Relaxed crystal structures

Mo9Al2Si (P42/mmc), relaxed in r2SCAN:
{"group": "P4_2/mmc", "cell": {"a": 4.926, "c": 14.777}, "sites": [["Si", "2c", 0, 0.5, 0], ["Al", "4i", 0, 0.5, 0.3329], ["Mo", "2e", 0, 0, 0.25], ["Mo", "4g", 0, 0, 0.0828], ["Mo", "4k", 0.251, 0.5, 0.5], ["Mo", "8p", 0.5, 0.2493, 0.3345]]}

Re4OsAl4 (I4/mmm), relaxed in r2SCAN:
{"group": "I4/mmm", "cell": {"a": 3.023, "c": 27.608}, "sites": [["Os", "2a", 0, 0, 0], ["Al", "4e", 0, 0, 0.448], ["Re", "4e", 0, 0, 0.112], ["Re", "4e", 0, 0, 0.3312], ["Al", "4e", 0, 0, 0.2212]]}

Re2Os4AlB5 (P-6m2), relaxed in r2SCAN:
{"group": "P-6m2", "cell": {"a": 2.882, "c": 18.503}, "sites": [["Al", "1e", "2/3", "1/3", 0], ["Re", "2g", 0, 0, 0.1117], ["Os", "2g", 0, 0, 0.2675], ["Os", "2g", 0, 0, 0.4225], ["B", "2h", "1/3", "2/3", 0.1884], ["B", "2h", "1/3", "2/3", 0.3446], ["B", "1d", "1/3", "2/3", 0.5]]}

Ru4Al2SiB2 (P4/mmm), relaxed in r2SCAN:
{"group": "P4/mmm", "cell": {"a": 8.456, "c": 2.885}, "sites": [["Si", "1a", 0, 0, 0], ["Si", "1c", 0.5, 0.5, 0], ["Al", "4n", 0.1513, 0.5, 0], ["B", "4j", 0.1924, 0.1924, 0], ["Ru", "4m", 0.2573, 0, 0.5], ["Ru", "4k", 0.3272, 0.3272, 0.5]]}

VOs8Al5B4 (P4/mmm), relaxed in r2SCAN:
{"group": "P4/mmm", "cell": {"a": 8.583, "c": 2.924}, "sites": [["V", "1a", 0, 0, 0], ["Al", "1c", 0.5, 0.5, 0], ["Al", "4n", 0.1529, 0.5, 0], ["B", "4j", 0.1929, 0.1929, 0], ["Os", "4m", 0.2566, 0, 0.5], ["Os", "4k", 0.3233, 0.3233, 0.5]]}

V3Re6Be2Al (Immm), relaxed in r2SCAN:
{"group": "Immm", "cell": {"a": 4.206, "b": 12.601, "c": 5.957}, "sites": [["Al", "2a", 0, 0, 0], ["Be", "4g", 0, 0.3325, 0], ["V", "2c", 0.5, 0.5, 0], ["V", "4h", 0, 0.3367, 0.5], ["Re", "4j", 0.5, 0, 0.2622], ["Re", "8l", 0, 0.1713, 0.2575]]}

Ti2VRe6Al3 (Immm), relaxed in r2SCAN:
{"group": "Immm", "cell": {"a": 4.359, "b": 13.077, "c": 6.064}, "sites": [["V", "2a", 0, 0, 0], ["Ti", "4g", 0, 0.3361, 0], ["Al", "2c", 0.5, 0.5, 0], ["Al", "4h", 0, 0.3254, 0.5], ["Re", "4j", 0.5, 0, 0.2307], ["Re", "8l", 0, 0.1626, 0.2395]]}

W9Al2Si (P42/mmc), relaxed in r2SCAN:
{"group": "P4_2/mmc", "cell": {"a": 4.952, "c": 14.854}, "sites": [["Si", "2c", 0, 0.5, 0], ["Al", "4i", 0, 0.5, 0.3329], ["W", "2e", 0, 0, 0.25], ["W", "4g", 0, 0, 0.083], ["W", "4k", 0.2503, 0.5, 0.5], ["W", "8p", 0.5, 0.2497, 0.3344]]}

W7ReAlSi3 (C2), relaxed in r2SCAN:
{"group": "C2", "cell": {"a": 4.862, "b": 16.906, "c": 4.871, "beta": 119.79}, "sites": [["Al", "2a", 0, 0.4987, 0], ["Si", "2a", 0, 0.7469, 0], ["Si", "2b", 0, -0.0033, 0.5], ["Si", "2b", 0, 0.7491, 0.5], ["W", "2a", 0, 0.045, 0], ["W", "2a", 0, 0.2037, 0], ["Re", "2b", 0, 0.4539, 0.5], ["W", "2b", 0, 0.297, 0.5], ["W", "4c", 0.3251, 0.1248, 0.6537], ["W", "4c", 0.1667, 0.8715, 0.8398]]}

VW8AlSi2 (P42/mmc), relaxed in r2SCAN:
{"group": "P4_2/mmc", "cell": {"a": 4.932, "c": 14.572}, "sites": [["Al", "2c", 0, 0.5, 0], ["Si", "4i", 0, 0.5, 0.3321], ["V", "2e", 0, 0, 0.25], ["W", "4g", 0, 0, 0.0861], ["W", "4k", 0.2495, 0.5, 0.5], ["W", "8p", 0.5, 0.2497, 0.3322]]}

W18BeAl2Si3 (Pmmm), relaxed in r2SCAN:
{"group": "Pmmm", "cell": {"a": 4.923, "b": 4.924, "c": 14.766}, "sites": [["Be", "1e", 0, 0.5, 0], ["Si", "1d", 0.5, 0, 0.5], ["Al", "2r", 0, 0.5, 0.3314], ["Si", "2s", 0.5, 0, 0.1662], ["W", "2q", 0, 0, 0.0824], ["W", "2q", 0, 0, 0.2487], ["W", "2q", 0, 0, 0.4165], ["W", "2l", 0.2507, 0.5, 0.5], ["W", "2o", 0.5, 0.2503, 0], ["W", "4v", 0.5, 0.2496, 0.3326], ["W", "4x", 0.2497, 0.5, 0.1631]]}

W9Al2Si (Immm), relaxed in r2SCAN:
{"group": "Immm", "cell": {"a": 4.425, "b": 13.274, "c": 6.275}, "sites": [["Si", "2a", 0, 0, 0], ["Al", "4g", 0, 0.3338, 0], ["W", "2c", 0.5, 0.5, 0], ["W", "4h", 0, 0.3306, 0.5], ["W", "4j", 0.5, 0, 0.2428], ["W", "8l", 0, 0.1641, 0.2461]]}

W9Al2Si (P-3c1), relaxed in r2SCAN:
{"group": "P-3c1", "cell": {"a": 7.003, "c": 8.574}, "sites": [["Si", "2b", 0, 0, 0], ["Al", "4d", "1/3", "2/3", 0.1681], ["W", "6f", 0.2474, 0, 0.25], ["W", "12g", 0.9172, 0.332, 0.582]]}
